Relaxed surfaces of LuBiO4 (P2/c)

Miller indices refer to the conventional cell with roughly a = 5.2 Å, b = 5.5 Å, c = 5.4 Å, beta = 94.2°. A slab's termination, or an adsorbate's site, needn't be the most stable one. Unless it was free, the lattice is the bulk crystal's, which may come from another functional.

A (11-1) slab with H added as an adsorbate (6 Bi, 1 H, 6 Lu and 24 O atoms, net moment 1 μB), relaxed in r2SCAN with the first 11 atoms held:
37
Lattice="7.3169 0 0 -3.5008 6.6311 0 0 0 26.0699" pbc="T T F"
O 4.552 0.42 7.076
O 5.893 0.301 7.448
O 1.193 4.143 7.93
O 4.547 3.893 8.071
Bi 1.077 1.816 8.2
Bi 2.935 5.09 8.649
Lu 4.667 1.794 8.823
Lu -0.799 4.789 8.798
O -0.641 2.618 9.09
O -2.576 6.371 9.174
O 2.631 2.289 9.487
O 0.745 6.272 9.629
O 2.883 4.869 10.734
O -1.116 4.671 10.907
O 4.774 1.939 11.051
O 0.698 1.721 11.435
Lu 2.696 2.704 11.749
Bi 0.997 6.057 11.657
Lu -2.696 6.136 11.818
Bi -0.919 2.86 11.896
O 2.835 0.436 12.249
O 6.114 0.132 12.646
O 0.943 4.173 12.557
O 4.462 3.994 12.826
O -0.813 2.578 13.914
O 2.486 2.532 14.046
O -2.622 6.509 14.041
O 0.782 6.124 14.547
Lu 6.233 0.509 14.826
Lu 0.82 3.923 14.817
Bi 4.467 3.783 14.898
Bi 2.572 0.633 15.02
O 2.833 4.88 15.512
O 4.556 1.899 15.742
O -1.177 4.661 15.673
O 0.549 1.856 16.08
H 0.46 1.919 17.037

A (11-1) slab (6 Bi, 6 Lu and 24 O atoms), relaxed in r2SCAN with the first 11 atoms held:
36
Lattice="7.3169 0 0 -3.5008 6.6311 0 0 0 26.0699" pbc="T T F"
O 4.552 0.42 7.076
O 5.893 0.301 7.448
O 1.193 4.143 7.93
O 4.547 3.893 8.071
Bi 1.077 1.816 8.2
Bi 2.935 5.09 8.649
Lu 4.667 1.794 8.823
Lu -0.799 4.789 8.798
O -0.641 2.618 9.09
O -2.576 6.371 9.174
O 2.631 2.289 9.487
O 0.754 6.276 9.607
O 2.88 4.859 10.729
O 4.745 2.013 11.022
O -1.037 4.671 10.957
O 0.698 1.746 11.449
Bi 0.945 6.029 11.632
Lu 2.697 2.701 11.731
Lu -2.7 6.151 11.84
Bi -0.947 2.822 11.932
O 2.801 0.473 12.119
O 6.068 0.209 12.545
O 1.031 4.181 12.611
O 4.428 3.994 12.841
O -0.759 2.576 13.957
O -2.635 6.566 14.082
O 2.573 2.48 14.393
O 0.636 6.235 14.48
Lu 6.147 0.429 14.743
Lu 0.793 4.063 14.769
Bi 4.376 3.76 14.919
Bi 2.421 0.405 15.371
O 2.766 4.958 15.495
O -1.2 4.707 15.635
O 4.93 1.921 16.12
O 6.275 1.808 16.483
